Relaxed point defects in Ag2HgSiSe2S2 (C2)

Each is one defect in a periodic cell, named by the atoms that it adds and removes. Nearby atoms may have rearranged, and its site needn't be the most stable one. Unless it was free, the lattice is the bulk crystal's, which may come from another functional.

One S vacancy (Ag12Hg6S11Se12Si6, charge +2), relaxed in r2SCAN:
47
Lattice="4.0123 -8.5282 5.2015 4.0123 8.5282 5.2015 -4.9824 0 10.3039" pbc="T T T"
Ag 1.642 -3.089 3.605
Se -0.457 -1.327 4.172
Ag 1.892 3.306 4.334
Hg 3.939 0.329 5.24
Hg 3.998 5.881 5.382
Se 1.78 -4.067 6.097
Se 1.853 1.586 6.212
Ag -0.112 -0.403 6.614
S 4.413 -1.684 7.033
S -2.032 1.192 7.116
S 4.463 4.041 7.112
Si 2.72 -2.727 7.753
Si 2.75 2.982 7.834
S 1.147 4.247 8.427
S 1.114 -1.544 8.454
Ag 5.493 -0.076 8.551
Ag -0.862 2.814 8.558
Ag -1.015 -2.802 8.868
Se 3.488 -4.288 9.289
Se -3.017 -1.169 9.535
Se 3.601 1.608 9.453
Hg 1.507 0.276 10.431
Hg 1.428 5.811 10.634
Hg 1.516 -5.358 10.686
Se 5.851 -1.15 11.148
Se -0.466 1.899 11.139
Se -0.595 -3.959 11.25
Ag 4.055 -3.223 11.619
Ag -1.806 -0.219 11.583
Ag 3.963 2.469 11.874
S 2.042 -1.608 12.23
S 2.102 4.085 12.408
Si 0.314 -2.647 12.913
Si 0.244 -8.37 13.004
Si 0.336 3.023 12.981
Si 6.179 -0.333 13.177
S -1.249 4.341 13.479
S -1.371 -1.53 13.606
S 5.092 1.304 13.732
Ag 2.993 -0.09 13.947
Se 1.149 -4.059 14.528
Se 1.071 1.64 14.659
Hg -1.158 -5.012 15.187
Se 3.463 -1.099 16.441
Ag 1.551 -2.971 16.873
Ag 1.603 2.656 17.079
S 2.601 1.291 18.913

One S vacancy (Ag12Hg6S11Se12Si6, charge -2), relaxed in r2SCAN:
47
Lattice="4.0123 -8.5282 5.2015 4.0123 8.5282 5.2015 -4.9824 0 10.3039" pbc="T T T"
Ag 1.155 0.553 1.498
Si -1.013 -0.005 2.534
Ag 1.384 2.667 3.367
Ag 1.643 -2.931 3.673
Se -0.49 -1.395 4.318
Se 1.987 1.684 5.914
Se 2.086 -4.048 6.037
Ag 0.096 -0.139 6.576
S -2.043 1.22 7.078
S 4.488 4.099 7.142
S 4.368 -1.495 7.172
Si 2.694 -2.707 7.744
Si 2.786 2.958 7.702
S 1.004 -1.582 8.414
S 1.076 4.029 8.375
Ag 5.634 -0.112 8.913
Ag -1.007 2.587 8.885
Ag -1.179 -2.89 8.995
Se 3.555 -4.058 9.436
Se 3.559 1.625 9.41
Se -2.952 -0.965 9.673
Hg 1.482 -5.567 10.238
Hg 1.382 0.348 10.266
Hg 1.473 5.821 10.463
Se -0.458 -4.07 11.251
Se 5.937 -1.308 11.293
Se -0.672 1.623 11.347
Ag 4.175 2.713 11.82
Ag 3.933 -3.04 11.889
S 2.011 -1.41 12.149
S 2.041 4.053 12.377
Si 0.398 -2.612 12.863
Si 0.254 -8.357 13.002
Si 0.32 2.944 12.961
S -1.363 -1.503 13.311
S 5.237 1.16 13.531
S -1.336 4.116 13.601
Ag 3.19 -0.254 14.074
Se 1.4 -3.765 14.503
Se 1.144 1.589 14.639
Hg -1.011 0.117 15.312
Hg -0.972 5.896 15.469
Hg -0.252 -5.376 16.215
Se 3.441 -1.241 16.568
Ag 1.386 -2.975 17.104
Ag 1.549 2.618 17.069
S 2.684 1.366 18.89

One S vacancy (Ag12Hg6S11Se12Si6, charge -1, atomic moments summing to 0.7 μB), loosely relaxed in r2SCAN:
47
Lattice="4.0123 -8.5282 5.2015 4.0123 8.5282 5.2015 -4.9824 0 10.3039" pbc="T T T"
Si -1.038 0.063 2.524
Ag 1.415 2.652 3.312
Ag 1.659 -2.99 3.62
Se -0.398 -1.33 4.268
Hg 4.479 -5.358 5.896
Se 1.959 1.692 5.932
Se 2.042 -4.041 6.054
Ag 0.104 -0.169 6.608
S -2.003 1.219 7.1
S 4.489 4.069 7.13
S 4.391 -1.501 7.165
Si 2.774 2.953 7.714
Si 2.718 -2.685 7.765
S 1.013 -1.605 8.447
S 1.085 4.072 8.384
Ag 5.629 -0.079 8.884
Ag -0.911 2.59 8.893
Ag -1.17 -2.938 8.977
Se 3.597 -4.068 9.414
Se 3.515 1.595 9.421
Se -2.927 -0.987 9.663
Hg 1.541 -5.529 10.335
Hg 1.377 0.28 10.341
Hg 1.534 5.873 10.402
Se -0.462 -4.08 11.264
Se 5.983 -1.251 11.279
Se -0.687 1.603 11.362
Ag -3.843 0.61 11.725
Ag 4 -3.042 11.828
Ag 4.104 2.685 11.821
S 2.025 -1.516 12.243
S 1.997 4.074 12.335
Si 0.349 -2.66 12.922
Si 0.279 -8.352 13.002
Si 0.283 2.963 12.957
S -1.379 -1.51 13.35
S 5.263 1.229 13.548
S -1.39 4.122 13.593
Ag 3.18 -0.168 14.043
Se 1.257 -3.954 14.564
Se 1.123 1.605 14.623
Hg -1.022 0.149 15.343
Hg -0.936 5.876 15.49
Se 3.497 -1.209 16.529
Ag 1.447 -2.941 17.056
Ag 1.562 2.61 17.058
S 2.696 1.362 18.876

One Se vacancy (Ag12Hg6S12Se11Si6, charge +2), loosely relaxed in r2SCAN:
47
Lattice="4.0123 -8.5282 5.2015 4.0123 8.5282 5.2015 -4.9824 0 10.3039" pbc="T T T"
S 0.346 1.475 1.971
Ag 1.604 -3.041 3.543
Ag 1.845 2.343 3.698
Se -0.385 -1.217 4.193
Hg 3.973 5.936 5.293
Se 1.868 -4.077 6.021
Se 1.902 1.563 6.18
Ag 0.074 -0.486 6.67
S 4.47 -1.626 7.007
S 4.473 4.057 7.064
Si 2.554 -2.339 7.217
S -1.969 1.066 7.172
Si 2.766 -8.312 7.808
Si -3.747 0.047 7.822
Si 2.803 2.973 7.779
S 1.114 4.008 8.528
S 1.218 -1.615 8.586
Ag -1.013 -2.813 8.652
Ag 5.537 -0.182 8.741
Ag -0.963 2.595 8.847
Se 3.717 1.65 9.444
Se -2.943 -1.198 9.56
Hg 1.487 6.036 10.32
Hg 1.62 0.571 10.514
Hg 0.961 -5.91 10.72
Se -0.588 -3.925 11.129
Se 5.957 -1.08 11.277
Se -0.589 1.665 11.305
Ag 3.877 2.625 11.917
Ag -2.628 -0.014 11.984
S 1.986 -1.61 12.114
S 1.927 4.174 12.232
Ag 4.202 -2.625 12.502
Si 0.303 -2.674 12.874
Si 0.269 3.057 12.939
S -1.364 -1.545 13.554
S -1.434 4.142 13.615
S 5.06 1.319 13.664
Ag 3.033 -0.226 13.917
Se 1.151 -4.044 14.512
Se 1.169 1.669 14.563
Hg -0.943 -5.35 15.377
Hg -0.979 0.435 15.373
Se 3.428 -1.165 16.455
Ag 1.595 -3.095 16.939
Ag 1.609 2.649 16.979
S 2.628 1.268 18.791

One Se vacancy (Ag12Hg6S12Se11Si6, charge -2), loosely relaxed in r2SCAN:
47
Lattice="4.0123 -8.5282 5.2015 4.0123 8.5282 5.2015 -4.9824 0 10.3039" pbc="T T T"
S 0.356 1.394 1.908
Ag 1.506 -3.009 3.487
Ag 1.494 2.452 3.838
Se -0.39 -1.166 4.187
Hg 3.869 -5.334 5.061
Hg 3.941 5.884 5.194
Se 1.76 -4.017 5.945
Se 1.942 1.498 6.201
Ag -0.33 -0.094 6.659
S -2.3 1.349 7.009
S 4.417 4.006 7.045
S 4.335 -1.709 7.129
Si 2.701 -8.327 7.766
Si 2.616 -2.853 7.81
Si 2.749 2.924 7.809
S 0.924 -1.543 8.263
S 1.139 4.053 8.61
Ag -1.039 2.69 8.679
Ag 5.412 -0.272 8.83
Ag -1.049 -3.011 9.015
Se -3.007 -1.189 9.454
Se 3.57 1.6 9.509
Hg 3.385 -4.349 9.981
Hg 1.409 0.155 10.185
Hg 1.648 5.991 10.523
Se -0.218 -4.169 11.181
Se -0.571 1.658 11.196
Se 5.903 -1.213 11.302
Ag -2.576 -0.068 11.888
Ag 4.016 2.612 11.949
Ag 4.008 -2.898 12.286
S 1.928 -1.509 12.277
S 1.943 4.092 12.372
Si 0.24 -2.731 12.83
Si 0.187 -8.385 12.941
Si 0.245 2.944 12.929
S -1.411 -1.574 13.529
S -1.496 4.005 13.595
S 5.158 1.342 13.749
Ag 3.149 -0.143 13.997
Se 1.056 -4.008 14.604
Se 1.107 1.647 14.609
Hg -0.826 0.15 15.635
Se 3.424 -1.26 16.464
Ag 1.722 2.85 16.98
Ag 1.467 -3.05 17.071
S 2.461 1.216 18.784

One Se vacancy (Ag12Hg6S12Se11Si6, charge -1, atomic moments summing to 0.6 μB), relaxed in r2SCAN:
47
Lattice="4.0123 -8.5282 5.2015 4.0123 8.5282 5.2015 -4.9824 0 10.3039" pbc="T T T"
S 0.341 1.351 1.93
Ag 1.514 -3.016 3.528
Ag 1.48 2.47 3.809
Se -0.42 -1.215 4.216
Hg 3.958 5.875 5.219
Se 1.818 -4.056 5.991
Se 1.902 1.525 6.185
Ag -0.291 -0.144 6.678
S -2.253 1.319 7.017
S 4.373 -1.637 7.101
S 4.438 4.001 7.071
Si 2.627 -2.715 7.678
Si 2.679 -8.36 7.793
Si 2.76 2.926 7.806
S 0.955 -1.555 8.325
S 1.11 4.03 8.56
Ag -1.051 2.66 8.714
Ag 5.44 -0.243 8.863
Ag -1.063 -3.057 9.021
Se -2.991 -1.214 9.466
Se 3.581 1.614 9.513
Hg 3.354 -4.171 9.764
Hg 1.454 0.208 10.277
Hg 1.564 5.982 10.478
Se -0.192 -4.184 11.19
Se -0.581 1.65 11.219
Se 5.904 -1.23 11.31
Ag -2.585 -0.075 11.876
Ag 3.982 2.596 11.99
Ag 3.987 -2.928 12.243
S 1.943 -1.525 12.289
S 1.927 4.099 12.349
Si 0.246 -2.744 12.842
Si 0.233 2.952 12.941
Si 0.222 -8.394 12.96
S -1.416 -1.582 13.529
S -1.504 4.016 13.614
S 5.152 1.33 13.771
Ag 3.125 -0.129 14.013
Se 1.066 -4.008 14.62
Se 1.077 1.633 14.628
Hg -1.053 -5.399 15.369
Hg -0.961 0.213 15.507
Se 3.411 -1.244 16.481
Ag 1.749 2.837 16.971
Ag 1.489 -3.053 17.066
S 2.49 1.215 18.787

One Ag vacancy (Ag11Hg6S12Se12Si6, charge -1), relaxed in r2SCAN:
47
Lattice="4.0123 -8.5282 5.2015 4.0123 8.5282 5.2015 -4.9824 0 10.3039" pbc="T T T"
S 0.525 1.15 1.877
Ag 1.602 -2.951 3.634
Ag 1.541 2.643 3.584
Se -0.421 -1.184 4.236
Hg 4.055 -5.517 5.308
Se 1.957 -4.017 6.066
Se 1.972 1.644 6.053
Ag 0.022 -0.177 6.676
S 4.429 -1.541 7.096
S -2.033 1.284 7.067
S 4.428 4.152 7.131
Si 2.787 -8.349 7.744
Si 2.766 -2.682 7.764
Si 2.774 2.979 7.758
S 1.063 4.057 8.435
S 1.073 -1.589 8.453
Ag -1.146 -2.876 8.889
Ag 5.551 -0.185 8.881
Ag -0.946 2.551 8.959
Se 3.626 -4.041 9.422
Se 3.567 1.622 9.45
Se -2.881 -0.968 9.552
Hg 1.547 -5.414 10.346
Hg 1.533 5.947 10.323
Hg 1.43 0.319 10.363
Se -0.515 -4.034 11.239
Se 5.943 -1.211 11.309
Se -0.641 1.565 11.389
Ag 4.021 2.695 11.848
Ag 4.01 -3.053 11.877
S 1.984 -1.597 12.283
S 1.963 4.136 12.287
Si 0.299 -8.379 12.939
Si 0.275 3.002 12.925
Si 0.276 -2.684 12.952
S -1.416 -1.503 13.375
S 5.1 1.281 13.619
S -1.388 4.153 13.612
Ag 3.023 -0.147 14.027
Se 1.092 -4.075 14.614
Se 1.112 1.688 14.632
Hg -1.02 0.197 15.3
Hg -0.892 6.054 15.476
Se 3.477 -1.202 16.462
Ag 1.487 -3.014 17.038
Ag 1.511 2.737 17.044
S 2.602 1.277 18.744

One Hg vacancy (Ag12Hg5S12Se12Si6, charge -2), relaxed in r2SCAN:
47
Lattice="4.0123 -8.5282 5.2015 4.0123 8.5282 5.2015 -4.9824 0 10.3039" pbc="T T T"
S 0.34 1.327 1.847
Ag 1.477 2.669 3.589
Ag 1.609 -3.086 3.79
Se -0.401 -1.251 4.247
Se 2.211 -4.114 6.095
Se 1.976 1.674 6.067
Ag 0.029 -0.171 6.632
S -2.038 1.237 7.051
S 4.476 4.139 7.143
S 4.46 -1.515 7.206
Si 2.747 -2.702 7.731
Si 2.809 -8.377 7.79
Si 2.798 2.991 7.775
S 1.093 -1.535 8.435
S 1.083 4.076 8.429
Ag -0.959 -3.005 8.797
Ag -1.157 2.867 8.799
Ag 5.643 -0.072 8.882
Se -2.893 -1.192 9.388
Se 3.591 -3.993 9.483
Se 3.614 1.695 9.494
Hg 1.526 -5.433 10.34
Hg 1.524 0.289 10.341
Hg 1.526 5.921 10.339
Se -0.533 -3.999 11.219
Se -0.559 1.689 11.207
Se 5.948 -1.207 11.319
Ag -2.601 -0.067 11.834
Ag 3.995 -3.01 11.909
Ag 4.202 2.862 11.908
S 1.958 -1.527 12.266
S 1.97 4.082 12.268
Si 0.246 -8.372 12.909
Si 0.26 2.993 12.92
Si 0.311 -2.702 12.965
S -1.411 -1.524 13.492
S 5.089 1.229 13.649
S -1.425 4.135 13.551
Ag 3.013 -0.169 14.079
Se 0.836 -4.11 14.611
Se 1.075 1.683 14.636
Hg -0.967 0.162 15.493
Hg -0.967 5.977 15.489
Se 3.464 -1.257 16.457
Ag 1.436 -3.075 16.915
Ag 1.574 2.673 17.115
S 2.706 1.321 18.851

One Hg vacancy (Ag12Hg5S12Se12Si6, charge -1, atomic moments summing to 0.7 μB), relaxed in r2SCAN:
47
Lattice="4.0123 -8.5282 5.2015 4.0123 8.5282 5.2015 -4.9824 0 10.3039" pbc="T T T"
S 0.334 1.337 1.85
Ag 1.482 2.657 3.591
Ag 1.588 -3.07 3.793
Se -0.401 -1.236 4.277
Se 2.223 -4.109 6.084
Se 1.974 1.669 6.07
Ag 0.014 -0.14 6.67
S -2.043 1.256 7.068
S 4.48 4.14 7.142
S 4.463 -1.517 7.194
Si 2.756 -2.704 7.739
Si 2.809 -8.393 7.782
Si 2.799 2.989 7.772
S 1.097 -1.545 8.43
S 1.076 4.07 8.421
Ag -0.961 -3.001 8.803
Ag -1.174 2.862 8.819
Ag 5.642 -0.058 8.858
Se -2.887 -1.189 9.417
Se 3.594 -4.01 9.478
Se 3.617 1.686 9.491
Hg 1.523 -5.447 10.323
Hg 1.524 0.292 10.327
Hg 1.528 5.894 10.332
Se -0.529 -4.018 11.22
Se -0.556 1.676 11.213
Se 5.953 -1.208 11.302
Ag 3.986 -2.997 11.91
Ag -2.612 -0.041 11.873
Ag 4.215 2.862 11.899
S 1.955 -1.529 12.264
S 1.98 4.079 12.269
Si 0.25 -8.385 12.92
Si 0.31 -2.706 12.95
Si 0.266 2.991 12.918
S -1.411 -1.539 13.495
S -1.429 4.131 13.538
S 5.091 1.228 13.633
Ag 3.01 -0.156 14.065
Se 0.824 -4.109 14.62
Se 1.082 1.683 14.637
Hg -0.967 0.183 15.483
Hg -0.967 5.958 15.479
Se 3.479 -1.252 16.444
Ag 1.441 -3.051 16.911
Ag 1.565 2.668 17.123
S 2.71 1.322 18.85

One Si vacancy (Ag12Hg6S12Se12Si5, charge -4), loosely relaxed in r2SCAN:
47
Lattice="4.0123 -8.5282 5.2015 4.0123 8.5282 5.2015 -4.9824 0 10.3039" pbc="T T T"
S 0.467 1.218 2.02
Ag 1.571 2.645 3.647
Ag 1.286 -2.977 3.891
Se -0.347 -1.01 4.166
Hg 3.818 0.271 5.106
Hg 3.77 6.181 5.165
Se 2.076 -4.138 6.101
Se 1.854 1.672 6.152
Ag -0.063 -0.413 6.617
S -2.073 1.252 7.038
S 4.398 -1.547 7.084
S 4.438 4.146 7.113
Si 2.769 -2.757 7.773
Si 2.774 3.029 7.777
S 1.102 4.14 8.442
S 1.133 -1.554 8.467
Ag -0.936 2.657 8.73
Ag -0.968 -2.94 8.803
Ag 5.575 -0.415 8.953
Se -2.929 -1.205 9.413
Se 3.687 1.687 9.414
Se 3.458 -4.128 9.458
Hg 1.088 -5.589 9.959
Hg 1.759 6.193 10.339
Hg 1.719 0.267 10.425
Se -0.447 1.646 11.205
Se -0.602 -3.995 11.27
Se 5.904 -1.017 11.403
Ag 4.253 -2.975 11.674
Ag -2.48 -0.045 11.857
Ag 3.933 2.651 11.938
S 2.002 -1.605 12.295
S 1.924 4.158 12.261
Si 0.279 -8.387 12.924
Si 0.281 -2.668 12.924
Si 0.278 3.009 12.925
S 5.073 1.213 13.527
S -1.443 -1.608 13.555
S -1.386 4.142 13.583
Ag 3.026 -0.034 13.99
Se 1.162 -3.983 14.586
Se 1.003 1.66 14.655
Hg -0.522 -5.595 15.881
Se 3.489 -1.207 16.434
Ag 1.516 -2.929 17.055
Ag 1.486 2.658 17.14
S 2.623 1.238 18.817

One Si vacancy (Ag12Hg6S12Se12Si5, charge -3, atomic moments summing to 0.7 μB), loosely relaxed in r2SCAN:
47
Lattice="4.0123 -8.5282 5.2015 4.0123 8.5282 5.2015 -4.9824 0 10.3039" pbc="T T T"
S 0.44 1.201 2.028
Ag 1.556 2.653 3.626
Ag 1.348 -3.011 3.817
Se -0.363 -1.087 4.164
Hg 3.854 0.269 5.121
Hg 3.8 6.156 5.106
Se 2.024 -4.089 6.107
Se 1.868 1.676 6.134
Ag -0.072 -0.378 6.586
S -2.065 1.262 7.042
S 4.404 -1.535 7.087
S 4.432 4.145 7.107
Si 2.764 -2.719 7.782
Si 2.769 3.016 7.786
S 1.101 4.153 8.436
S 1.112 -1.533 8.456
Ag -0.932 2.686 8.727
Ag -0.962 -2.962 8.806
Ag 5.564 -0.394 8.976
Se -2.91 -1.191 9.412
Se 3.671 1.687 9.449
Se 3.483 -4.09 9.452
Hg 1.146 -5.6 9.997
Hg 1.677 0.252 10.413
Hg 1.712 6.163 10.385
Se -0.467 1.647 11.203
Se -0.581 -4.013 11.258
Se 5.952 -1.058 11.396
Ag 4.232 -2.963 11.707
Ag -2.496 -0.027 11.876
Ag 3.968 2.662 11.986
S 1.998 -1.607 12.31
S 1.931 4.144 12.259
Si 0.281 -8.38 12.926
Si 0.283 -2.689 12.926
Si 0.275 3 12.922
S 5.136 1.193 13.533
S -1.434 -1.609 13.551
S -1.393 4.135 13.576
Ag 3.053 0.007 13.964
Se 1.126 -4.014 14.606
Se 1.02 1.666 14.655
Hg -0.606 -5.609 15.859
Se 3.475 -1.184 16.425
Ag 1.512 -2.939 17.045
Ag 1.483 2.681 17.151
S 2.612 1.238 18.816

One interstitial S atom (Ag12Hg6S13Se12Si6, charge -2), loosely relaxed in r2SCAN:
49
Lattice="4.0123 -8.5282 5.2015 4.0123 8.5282 5.2015 -4.9824 0 10.3039" pbc="T T T"
S 0.462 1.244 1.899
Si -1.163 0.09 2.581
Ag 1.557 -3.21 3.649
Ag 1.342 2.373 3.908
Se -0.267 -1.238 4.266
Se 1.88 -4.067 6.181
Se 1.982 1.354 6.185
Ag -0.226 -0.292 6.792
S 4.454 4.056 7.022
S 4.395 -1.594 7.087
S -2.094 1.376 7.138
Si 2.811 2.891 7.678
Si 2.743 -2.7 7.806
S 1.186 3.983 8.392
S 1.108 -1.552 8.509
Ag -1.078 -2.765 8.784
Ag 5.765 -0.28 8.796
Ag -1.048 2.824 8.919
Se -3.097 -1.116 9.281
Se 3.738 1.532 9.327
Se 3.624 -4.034 9.481
Hg 1.606 0.407 10.338
Hg 1.537 -5.346 10.413
Hg 1.765 5.993 10.417
Se -0.6 -4.033 11.189
Se -0.502 1.612 11.205
Se 5.93 -1.226 11.338
S -0.196 5.094 11.444
Ag -2.463 -0.209 11.707
Ag 4.19 2.22 11.781
Ag 3.972 -3.091 12.015
S 1.923 -1.606 12.17
S 2.448 3.833 12.524
Si 0.34 3.345 12.617
Si 0.084 -8.121 12.899
Si 0.229 -2.707 12.868
S -1.473 -1.612 13.513
Ag 3.032 -0.09 13.808
S 5.23 1.173 13.76
S -1.509 3.792 13.829
Se 1.106 1.734 14.389
Se 1.142 -3.78 14.661
Hg -1.137 5.893 15.248
Hg -0.788 0.336 15.365
Hg -0.903 -5.114 15.535
Se 2.887 -0.423 16.467
Ag 1.494 2.532 16.903
Ag 1.433 -2.971 17.616
S 2.571 1.581 19.036

One interstitial S atom (Ag12Hg6S13Se12Si6, charge -1, atomic moments summing to 0.8 μB), loosely relaxed in r2SCAN:
49
Lattice="4.0123 -8.5282 5.2015 4.0123 8.5282 5.2015 -4.9824 0 10.3039" pbc="T T T"
S 0.332 1.333 1.922
Ag 1.469 -3.097 3.742
Ag 1.54 2.494 3.756
Se -0.444 -1.209 4.319
Hg 3.779 -5.258 5.113
Hg 4.022 5.989 5.23
Se 2.059 1.403 6.084
Se 1.78 -4.017 6.213
Ag -0.13 -0.156 6.77
S 4.486 -1.618 7.042
S 4.548 4.07 7.082
S -2.015 1.47 7.246
Si 2.869 2.884 7.639
Si 2.745 -8.384 7.822
Si 2.802 -2.681 7.778
S 1.22 3.972 8.271
S 1.207 -1.466 8.47
Ag -0.919 -2.706 8.815
Ag 5.617 -0.336 8.867
Ag -0.995 2.777 9.119
Se 3.666 -4.04 9.425
Se -2.954 -1.07 9.422
Se 3.767 1.636 9.4
Hg 1.58 -5.33 10.386
Hg 1.753 0.313 10.41
Hg 1.582 5.903 10.448
S -0.507 4.504 10.906
Se -0.603 -4.032 11.101
Se -0.441 1.385 11.342
Se 5.923 -1.226 11.371
Ag 3.963 -3.117 11.918
Ag -2.65 -0.104 11.895
Ag 3.973 2.412 11.916
S 1.926 -1.661 12.245
S 2.231 4.102 12.474
Si 0.234 3.276 12.628
Si 0.144 -2.717 12.816
Si 0.249 -8.176 12.993
S -1.531 -1.599 13.505
S 5.11 1.235 13.763
S -1.424 4.033 13.841
Ag 2.926 -0.079 13.891
Se 1.123 1.756 14.462
Se 0.861 -3.949 14.556
Hg -0.78 0.26 15.325
Se 3.474 -0.816 16.456
Ag 1.568 2.571 16.903
Ag 1.737 -2.744 17.35
S 2.526 1.377 18.882

One interstitial Se atom (Ag12Hg6S12Se13Si6, charge -2), loosely relaxed in r2SCAN:
49
Lattice="4.0123 -8.5282 5.2015 4.0123 8.5282 5.2015 -4.9824 0 10.3039" pbc="T T T"
S 0.261 1.348 1.917
Ag 1.382 -3.152 3.792
Ag 1.443 2.543 3.755
Se -0.476 -1.194 4.366
Hg 3.751 -5.005 5.033
Se 2.152 1.318 5.978
Se 1.722 -4.039 6.274
Ag -0.133 -0.041 6.818
S 4.51 -1.708 6.994
S 4.56 4.115 7.02
S -2.08 1.556 7.159
Si 2.924 2.849 7.509
Si 2.723 -8.401 7.832
Si 2.806 -2.68 7.781
S 1.223 3.804 8.169
S 1.23 -1.432 8.457
Ag -1.002 -2.538 8.611
Ag 5.718 -0.424 8.825
Ag -0.705 2.274 9.115
Se 3.865 1.589 9.26
Se -2.945 -0.939 9.395
Se 3.641 -3.99 9.483
Hg 1.491 -5.289 10.294
Hg 1.776 0.461 10.314
Hg 1.477 5.998 10.336
Se -0.51 4.479 10.819
Se -0.662 -3.926 10.951
Se 5.92 -1.265 11.381
Se -0.394 1.226 11.505
Ag 3.922 2.274 11.784
Ag -2.772 -0.132 11.948
Ag 3.925 -3.077 12.091
S 1.884 -1.648 12.17
S 2.287 4.005 12.528
Si 0.114 -2.726 12.743
Si 0.295 3.206 12.659
Si 0.189 -8.053 12.964
S -1.597 -1.659 13.474
S 5.059 1.207 13.726
Ag 2.939 -0.251 13.934
S -1.329 3.89 13.959
Se 0.903 -3.989 14.392
Se 1.203 1.678 14.51
Hg -0.68 0.132 15.242
Hg -0.95 6.059 15.378
Se 3.302 -0.748 16.566
Ag 1.629 2.628 16.899
Ag 1.74 -2.818 17.658
S 2.494 1.476 18.955

One interstitial Se atom (Ag12Hg6S12Se13Si6, charge -1, atomic moments summing to 0.7 μB), loosely relaxed in r2SCAN:
49
Lattice="4.0123 -8.5282 5.2015 4.0123 8.5282 5.2015 -4.9824 0 10.3039" pbc="T T T"
S 0.296 1.353 1.898
Ag 1.473 -3.167 3.717
Ag 1.516 2.466 3.754
Se -0.354 -1.191 4.301
Hg 3.747 -5.173 5.062
Se 2.064 1.337 6.05
Se 1.736 -4.026 6.213
Ag -0.177 -0.166 6.788
S 4.477 -1.67 7.011
S 4.538 4.047 7.037
S -2.057 1.473 7.203
Si 2.867 2.844 7.578
Si 2.753 -8.405 7.808
Si 2.787 -2.698 7.768
S 1.203 3.921 8.179
S 1.202 -1.471 8.46
Ag -0.988 -2.617 8.705
Ag 5.613 -0.354 8.831
Ag -0.984 2.745 9.077
Se 3.771 1.606 9.346
Se 3.649 -4.059 9.413
Se -2.971 -1.033 9.423
Hg 1.533 -5.345 10.317
Hg 1.703 5.913 10.316
Hg 1.741 0.331 10.377
Se -0.434 4.629 10.875
Se -0.622 -4.008 11.014
Se -0.445 1.412 11.333
Se 5.923 -1.238 11.352
Ag 3.95 -3.093 11.894
Ag -2.669 -0.058 11.912
Ag 4.007 2.318 11.863
S 1.898 -1.67 12.193
S 2.29 3.999 12.528
Si 0.299 3.203 12.71
Si 0.133 -2.749 12.766
Si 0.209 -8.146 12.994
S -1.552 -1.634 13.445
S 5.095 1.171 13.759
Ag 2.919 -0.179 13.891
S -1.393 3.959 13.873
Se 0.871 -3.947 14.515
Se 1.124 1.666 14.487
Hg -0.793 0.173 15.285
Hg -0.955 5.988 15.513
Se 3.366 -0.767 16.493
Ag 1.607 2.588 16.89
Ag 1.754 -2.692 17.593
S 2.497 1.408 18.911

One interstitial Ag atom (Ag13Hg6S12Se12Si6, charge +1), loosely relaxed in r2SCAN:
49
Lattice="4.0123 -8.5282 5.2015 4.0123 8.5282 5.2015 -4.9824 0 10.3039" pbc="T T T"
S 0.458 1.36 1.845
Ag 1.524 -3.282 3.673
Ag 1.44 2.652 3.718
Se -0.274 -1.154 4.098
Hg 3.978 -5.269 5.202
Hg 3.978 0.026 5.183
Hg 3.983 5.944 5.185
Se 1.948 1.456 5.998
Se 1.844 -4.07 6.155
Ag -0.116 -0.189 6.636
S 4.401 4.063 7.032
S 4.476 -1.675 7.139
S -2.117 1.291 7.108
Si 2.732 2.882 7.596
Si 2.807 -8.293 7.677
Si 2.742 -2.716 7.787
S 0.992 4.037 8.018
S 1.097 -1.511 8.398
Ag 5.442 -0.105 8.814
Ag -0.959 2.642 8.906
Ag -0.939 -2.811 8.968
Se 3.523 1.689 9.421
Se 3.566 -4.025 9.484
Se -2.966 -1.14 9.451
Hg 1.478 0.268 10.325
Ag 1.396 4.134 10.344
Hg 1.483 6.949 10.335
Hg 1.516 -5.371 10.39
Se 5.97 -1.114 11.228
Se -0.589 -4.073 11.262
Se -0.563 1.635 11.334
Ag 3.94 -2.726 11.776
Ag -2.519 -0.164 11.877
Ag 3.892 2.625 11.92
S 1.847 -1.503 12.288
S 1.932 4.061 12.648
Si 0.229 -2.72 12.928
Si 0.189 -8.289 13.031
Si 0.231 2.873 13.126
S -1.516 -1.688 13.569
S 5.133 1.287 13.645
S -1.449 4.041 13.691
Ag 3.092 -0.153 13.989
Se 1.125 -4.029 14.596
Se 1.044 1.469 14.728
Se 3.255 -1.104 16.583
Ag 1.48 2.636 17.042
Ag 1.494 -3.204 17.077
S 2.536 1.354 18.885

One interstitial Hg atom (Ag12Hg7S12Se12Si6, charge +2), loosely relaxed in r2SCAN:
49
Lattice="4.0123 -8.5282 5.2015 4.0123 8.5282 5.2015 -4.9824 0 10.3039" pbc="T T T"
S 0.465 1.388 1.819
Ag 1.293 -2.891 3.634
Ag 1.513 2.762 3.606
Se -0.34 -0.823 4.351
Hg 4.019 -0.005 5.225
Se 1.922 -3.909 6.042
Se 1.966 1.518 5.955
Ag -0.014 0.071 7.037
S -2.149 1.344 7.049
S 4.409 4.062 7.115
S 4.456 -1.609 7.241
Si 2.774 2.804 7.642
Si 2.798 -8.201 7.717
Si 2.724 -2.694 7.823
S 0.981 3.876 8.247
S 1.007 -1.635 8.494
Ag -0.929 -3.201 8.897
Ag 5.544 -0.102 8.913
Ag -1.139 2.519 8.982
Hg 2.179 5.771 9.086
Se -2.862 -1.181 9.341
Se 3.496 1.565 9.426
Se 3.55 -4.071 9.467
Hg 1.415 -5.314 10.319
Hg 1.406 0.242 10.344
Se -0.657 -4.11 11.35
Se 5.995 -1.172 11.35
Se -0.642 1.545 11.359
Ag 4.218 2.67 11.68
Hg 0.618 5.7 11.672
Ag 3.969 -2.941 11.836
Ag -2.627 -0.29 11.85
S 1.905 -1.575 12.223
S 1.966 3.849 12.385
Si 0.255 -2.707 12.932
Si 0.198 -8.221 13.039
Si 0.221 2.764 13.096
S -1.469 -1.647 13.582
S 5.076 1.346 13.591
S -1.327 4.077 13.734
Ag 3.168 -0.254 13.892
Se 1.198 -3.931 14.647
Se 1.104 1.438 14.709
Hg -0.924 -5.169 15.539
Hg -0.872 6.054 15.605
Se 3.143 -0.878 16.529
Ag 1.414 2.513 17.089
Ag 1.431 -3.19 17.191
S 2.574 1.404 18.981
